Relaxed structures: P63/mmc NiSb(10-11) on P21/c ZrO2(111)

4 cells of NiSb(10-11) on 2 of ZrO2(111), with [1-210] along [10-1]; the film is strained by +2.6% and +0.7% in the plane and −1.1% along its normal. The learned potential PET-MAD placed the film on the substrate, for up to three pairs of terminations. DFT then relaxed up to 6 Å on each side of the interface, with the rest of the substrate held and the rest of the film rigid, and the same atoms of each slab alone.

The strained slab of P63/mmc NiSb(10-11) alone (40 Ni and 40 Sb atoms), relaxed in r2SCAN+rVV10:
80
Lattice="4.2106 6.7692 0 -10.4429 6.7692 0 0 0 25.6" pbc="T T F"
Ni -0.361 1.061 6.621
Ni 1.744 4.445 6.622
Ni -4.53 6.138 6.622
Ni -2.424 9.523 6.622
Sb -2.297 2.374 7.294
Sb -0.192 5.759 7.294
Sb -6.466 7.451 7.294
Sb -4.361 10.835 7.294
Ni -2.574 4.906 7.73
Ni -8.848 6.598 7.73
Ni -0.469 8.291 7.73
Ni -6.743 9.983 7.73
Sb 1.261 2.397 7.795
Sb -5.013 4.089 7.795
Sb 3.366 5.782 7.794
Sb -2.908 7.474 7.795
Ni -0.746 3.736 8.994
Ni -7.02 5.428 8.994
Ni 1.359 7.12 8.994
Ni -4.915 8.813 8.995
Sb -2.687 5.011 10.218
Sb -8.961 6.703 10.218
Sb -0.582 8.396 10.218
Sb -6.856 10.088 10.218
Ni 1.091 2.555 10.364
Ni -5.183 4.247 10.364
Ni 3.197 5.939 10.363
Ni -3.078 7.632 10.363
Sb -1.409 1.791 10.552
Sb 0.696 5.176 10.552
Sb -5.578 6.868 10.552
Sb -3.473 10.253 10.552
Ni -3.36 3.069 11.778
Ni -1.255 6.454 11.778
Ni -7.529 8.146 11.778
Ni -5.424 11.531 11.778
Sb 0.938 2.663 12.951
Sb -5.336 4.355 12.951
Sb 3.044 6.047 12.951
Sb -3.23 7.74 12.951
Ni -1.55 1.895 13.173
Ni 0.556 5.28 13.173
Ni -5.718 6.972 13.173
Ni -3.613 10.357 13.173
Sb -1.933 4.513 13.395
Sb -8.207 6.205 13.395
Sb 0.172 7.897 13.395
Sb -6.102 9.589 13.395
Ni 0.264 0.723 14.539
Ni 2.369 4.108 14.539
Ni -3.905 5.8 14.539
Ni -1.799 9.184 14.539
Sb -1.694 2.001 15.786
Sb 0.412 5.386 15.786
Sb -5.863 7.078 15.786
Sb -3.757 10.463 15.786
Ni -2.097 4.634 15.968
Ni -8.371 6.326 15.968
Ni 0.008 8.018 15.968
Ni -6.266 9.711 15.968
Sb -4.564 3.847 16.124
Sb -2.459 7.232 16.124
Sb -8.733 8.924 16.124
Sb -6.628 12.309 16.124
Ni -0.286 3.459 17.356
Ni -6.56 5.151 17.356
Ni 1.819 6.844 17.356
Ni -4.455 8.536 17.356
Ni -4.677 3.955 18.552
Sb -2.288 4.807 18.567
Sb -8.562 6.499 18.567
Ni -2.572 7.339 18.552
Sb -0.183 8.192 18.567
Ni -8.846 9.032 18.552
Sb -6.457 9.884 18.567
Ni -6.741 12.416 18.552
Sb -0.818 1.422 18.973
Sb 1.288 4.807 18.973
Sb -4.987 6.499 18.973
Sb -2.881 9.884 18.973

The interface (40 Ni, 112 O, 40 Sb and 56 Zr atoms), relaxed in r2SCAN+rVV10:
248
Lattice="4.2106 6.7692 0 -10.4429 6.7692 0 0 0 48" pbc="T T F"
O -1.206 1.42 7.344
O -4.322 8.189 7.344
O -7.26 8.879 7.602
O 0.067 8.879 7.602
O -9.359 6.332 7.655
O -2.032 6.332 7.655
O -5.835 5.473 7.853
O 1.492 5.473 7.853
Zr -4.005 6.472 8.289
Zr 3.321 6.472 8.289
Zr -7.607 6.897 8.351
Zr -0.28 6.897 8.351
Zr -2.244 2.649 8.535
Zr -5.36 9.418 8.535
Zr 1.758 3.42 8.613
Zr -1.358 10.19 8.613
O -3.645 4.296 8.948
O -6.761 11.065 8.948
O -0.312 3.42 8.994
O -3.428 10.189 8.994
O -5.659 7.636 9.465
O 1.668 7.636 9.465
O -8.627 8.316 9.605
O -1.301 8.316 9.605
O -7.869 5.911 10.133
O -0.542 5.911 10.133
O -3.482 6.562 10.335
O 3.845 6.562 10.335
O -5.646 4.109 10.56
O 1.681 4.109 10.56
O -2.215 3.119 10.752
O -5.331 9.889 10.752
Zr -0.352 4.11 11.072
Zr -3.468 10.879 11.072
Zr -3.73 4.585 11.19
Zr -6.846 11.354 11.19
Zr -8.918 7.319 11.36
Zr -1.591 7.319 11.36
Zr -5.016 7.774 11.47
Zr 2.31 7.774 11.47
O -0.002 1.996 11.8
O -3.118 8.765 11.8
O -7.016 7.738 11.992
O 0.31 7.738 11.992
O -1.9 5.327 12.199
O -5.017 12.096 12.199
O -4.76 6.011 12.458
O 2.567 6.011 12.458
O -4.214 3.557 12.921
O -7.33 10.326 12.921
O 0.249 4.26 13.178
O -2.867 11.029 13.178
O -1.967 1.884 13.414
O -5.083 8.653 13.414
O -8.98 7.597 13.59
O -1.653 7.597 13.59
Zr -0.054 2.285 14.035
Zr -7.072 8.574 13.958
Zr 0.254 8.574 13.958
Zr -3.17 9.054 14.035
Zr -5.205 4.997 14.194
Zr 2.122 4.997 14.194
Zr -1.303 5.477 14.271
Zr -4.419 12.246 14.271
O -6.722 6.454 14.64
O 0.605 6.454 14.64
O -3.292 5.398 14.816
O -6.408 12.167 14.816
O 1.819 3.022 15.051
O -1.297 9.791 15.051
O -1.045 3.725 15.308
O -4.161 10.495 15.308
O -0.495 1.243 15.761
O -3.611 8.012 15.761
O -6.475 8.716 16.018
O 0.852 8.716 16.018
O -8.691 6.34 16.254
O -1.365 6.34 16.254
O -5.261 5.284 16.43
O 2.066 5.284 16.43
Zr -3.353 6.261 16.798
Zr -6.47 13.03 16.798
Zr -6.777 6.74 16.875
Zr 0.549 6.74 16.875
Zr -1.486 2.684 17.034
Zr -4.602 9.453 17.034
Zr -8.026 9.933 17.111
Zr -0.7 9.933 17.111
O -3.003 4.141 17.48
O -6.119 10.91 17.48
O 0.427 3.085 17.656
O -2.689 9.854 17.656
O -4.905 7.478 17.891
O 2.422 7.478 17.891
O -7.768 8.181 18.148
O -0.442 8.181 18.148
O -7.219 5.699 18.601
O 0.108 5.699 18.601
O -2.756 6.403 18.858
O -5.872 13.172 18.858
O -4.972 4.026 19.094
O 2.355 4.026 19.094
O -1.542 2.97 19.27
O -4.658 9.739 19.27
Zr 0.366 3.948 19.638
Zr -2.751 10.717 19.638
Zr -3.058 4.427 19.715
Zr -6.175 11.196 19.715
Zr -8.21 7.14 19.874
Zr -0.883 7.14 19.874
Zr -1.191 0.85 19.951
Zr -4.307 7.619 19.951
O 0.716 1.828 20.32
O -2.4 8.597 20.32
O -6.296 7.54 20.496
O 1.03 7.54 20.496
O -1.186 5.164 20.731
O -4.302 11.933 20.731
O -4.05 5.868 20.988
O 3.277 5.868 20.988
O -3.5 3.404 21.443
O -6.605 10.177 21.45
O 0.964 4.104 21.701
O -2.147 10.879 21.695
O -1.262 1.699 21.913
O -4.371 8.46 21.927
O -8.262 7.424 22.106
O -0.931 7.422 22.105
Zr 0.961 8.416 22.447
Zr 0.65 2.1 22.545
Zr -6.363 8.405 22.458
Zr -2.465 8.879 22.555
Zr -4.529 4.838 22.715
Zr 2.816 4.834 22.71
Zr -7.916 5.324 22.822
Zr -0.596 5.307 22.81
O -6.039 6.283 23.182
O 1.288 6.285 23.167
O -2.614 5.295 23.342
O -5.718 12.082 23.353
O -7.906 9.626 23.552
O -0.565 9.633 23.562
O -0.405 3.515 23.768
O -3.499 10.32 23.773
O 0.259 1.072 24.242
O -2.757 7.856 24.263
O -5.784 8.518 24.477
O 1.525 8.497 24.496
O -0.632 6.005 24.894
O -4.608 5.102 24.978
O 2.697 5.088 24.971
O -7.952 6.164 24.96
Zr -2.688 6.006 25.307
Zr -5.791 12.788 25.328
Zr -5.992 6.698 25.444
Zr 1.273 6.656 25.365
Zr -0.698 2.514 25.53
Zr -4.249 2.934 25.614
Zr -3.805 9.298 25.558
Zr -7.331 9.765 25.589
O -5.473 10.76 25.865
O -2.393 3.918 25.971
O -1.982 9.82 26.125
O 1.129 2.918 26.154
O -4.091 7.302 26.243
O 3.174 7.276 26.275
O 0.241 7.922 26.649
O -6.762 8.237 26.768
Sb 0.173 4.822 28.494
Sb -6.168 6.156 28.547
Ni -0.095 7.471 28.632
Sb -4.105 9.767 28.61
Sb -1.818 1.434 28.714
Ni -6.556 8.786 28.685
Ni -2.226 3.963 28.881
Sb -2.521 6.513 28.919
Sb -6.801 11.432 28.873
Sb -4.669 3.243 29.007
Sb -8.974 8.023 28.99
Ni -4.406 12.299 28.955
Ni 1.72 6.127 30.103
Ni -4.603 7.676 30.065
Ni -0.311 2.789 30.196
Ni -2.503 11.057 30.195
Sb -0.295 7.396 31.196
Sb -6.571 9.061 31.207
Sb -2.379 3.989 31.34
Sb -8.644 5.686 31.396
Ni -2.741 6.581 31.506
Ni -6.894 11.661 31.48
Ni -4.856 3.221 31.56
Ni -9.026 8.26 31.554
Sb -1.069 0.776 31.719
Sb 1.069 4.208 31.718
Sb -5.252 5.811 31.73
Sb -3.187 9.146 31.721
Ni -3.047 2.026 32.937
Ni -0.915 5.444 32.921
Ni -7.188 7.127 32.936
Ni -5.119 10.462 32.92
Sb -5.013 3.333 34.093
Sb -2.908 6.717 34.093
Sb -9.182 8.41 34.093
Sb -7.076 11.794 34.093
Ni -1.227 0.873 34.315
Ni 0.878 4.258 34.315
Ni -5.396 5.95 34.315
Ni -3.29 9.335 34.315
Sb -1.61 3.49 34.536
Sb -7.884 5.182 34.536
Sb 0.495 6.875 34.536
Sb -5.779 8.567 34.536
Ni -3.584 4.776 35.711
Ni -9.859 6.468 35.711
Ni -1.479 8.161 35.711
Ni -7.753 9.853 35.711
Sb -1.373 0.978 36.91
Sb 0.732 4.363 36.91
Sb -5.542 6.055 36.91
Sb -3.436 9.44 36.91
Ni -1.76 3.597 37.105
Ni -8.034 5.289 37.105
Ni 0.346 6.982 37.105
Ni -5.928 8.674 37.105
Sb -4.255 2.833 37.267
Sb -2.15 6.218 37.267
Sb -8.424 7.91 37.267
Sb -6.318 11.295 37.267
Ni 0.062 2.422 38.486
Ni -6.212 4.114 38.486
Ni 2.167 5.806 38.486
Ni -4.107 7.498 38.486
Sb -1.952 3.756 39.67
Sb -8.226 5.449 39.67
Sb 0.153 7.141 39.67
Sb -6.121 8.833 39.67
Ni -4.395 2.943 39.77
Ni -2.29 6.328 39.77
Ni -8.564 8.02 39.77
Ni -6.458 11.405 39.77
Sb -0.504 0.4 40.184
Sb 1.602 3.785 40.184
Sb -4.672 5.477 40.184
Sb -2.567 8.861 40.184
Ni -2.432 1.704 40.861
Ni -0.327 5.089 40.861
Ni -6.601 6.781 40.861
Ni -4.496 10.165 40.861

The strained slab of P63/mmc NiSb(10-11) alone (40 Ni and 40 Sb atoms), relaxed in r2SCAN+rVV10:
80
Lattice="4.2106 6.7692 0 -10.4429 6.7692 0 0 0 25.6" pbc="T T F"
Sb -0.019 4.663 6.617
Sb -6.294 6.355 6.617
Sb 2.086 8.048 6.617
Sb -4.188 9.739 6.617
Sb -2.703 6.355 7.023
Sb -8.977 8.047 7.023
Sb -0.598 9.74 7.023
Sb -6.872 11.432 7.022
Ni -2.415 3.817 7.051
Ni -0.309 7.202 7.051
Ni -6.584 8.894 7.051
Ni -4.479 12.279 7.051
Ni -0.496 2.594 8.202
Ni 1.609 5.978 8.203
Ni -4.665 7.67 8.202
Ni -2.56 11.055 8.202
Sb -2.475 3.896 9.485
Sb -0.37 7.28 9.485
Sb -6.644 8.972 9.485
Sb -4.539 12.357 9.485
Ni -2.852 6.505 9.633
Ni -9.126 8.197 9.633
Ni -0.747 9.889 9.633
Ni -7.021 11.581 9.633
Sb 0.915 4.053 9.784
Sb -5.359 5.746 9.784
Sb 3.021 7.438 9.784
Sb -3.253 9.13 9.784
Ni -1.024 5.321 11.071
Ni -7.298 7.013 11.071
Ni 1.081 8.706 11.072
Ni -5.193 10.398 11.072
Sb -3.008 6.62 12.206
Sb -9.282 8.313 12.206
Sb -0.903 10.005 12.206
Sb -7.177 11.697 12.206
Ni 0.778 4.161 12.428
Ni -5.496 5.853 12.428
Ni 2.884 7.545 12.428
Ni -3.39 9.238 12.428
Sb -1.711 3.393 12.649
Sb 0.395 6.778 12.649
Sb -5.879 8.47 12.649
Sb -3.774 11.855 12.649
Ni -3.685 4.679 13.824
Ni -1.579 8.064 13.824
Ni -7.854 9.756 13.824
Ni -5.748 13.141 13.824
Sb 0.632 4.266 15.023
Sb -5.642 5.958 15.023
Sb 2.737 7.65 15.023
Sb -3.537 9.343 15.023
Ni -1.86 3.5 15.218
Ni 0.245 6.885 15.218
Ni -6.029 8.577 15.218
Ni -3.923 11.962 15.218
Sb -2.25 6.121 15.38
Sb -8.524 7.813 15.38
Sb -0.145 9.505 15.38
Sb -6.419 11.198 15.38
Ni -0.038 2.325 16.6
Ni 2.067 5.709 16.6
Ni -4.207 7.402 16.6
Ni -2.102 10.786 16.6
Sb -2.052 3.66 17.783
Sb 0.053 7.044 17.783
Sb -6.221 8.736 17.783
Sb -4.116 12.121 17.783
Ni -2.39 6.231 17.883
Ni -8.664 7.923 17.883
Ni -0.285 9.615 17.883
Ni -6.559 11.308 17.883
Sb 1.501 3.688 18.298
Sb -4.773 5.38 18.298
Sb 3.607 7.072 18.298
Sb -2.667 8.764 18.298
Ni -0.427 4.992 18.974
Ni -6.702 6.684 18.974
Ni 1.678 8.376 18.974
Ni -4.596 10.069 18.974
